Relaxed surfaces of GeAl4Te (P4/nmm)

Miller indices refer to the conventional cell with roughly a = 4.1 Å, c = 14.8 Å. A slab's termination, or an adsorbate's site, needn't be the most stable one. Unless it was free, the lattice is the bulk crystal's, which may come from another functional.

A (001) slab (8 Al, 2 Ge and 2 Te atoms), relaxed in r2SCAN+rVV10:
12
Lattice="4.1306 0 0 0 4.1306 0 0 0 25.6983" pbc="T T F"
Te 1.033 1.033 7.153
Al 3.098 1.033 9.069
Al 1.033 3.098 9.069
Al 3.098 3.098 10.798
Al 1.033 1.033 11.025
Ge 3.098 1.033 12.849
Ge 1.033 3.098 12.849
Al 3.098 3.098 14.674
Al 1.033 1.033 14.9
Al 3.098 1.033 16.629
Al 1.033 3.098 16.629
Te 3.098 3.098 18.545
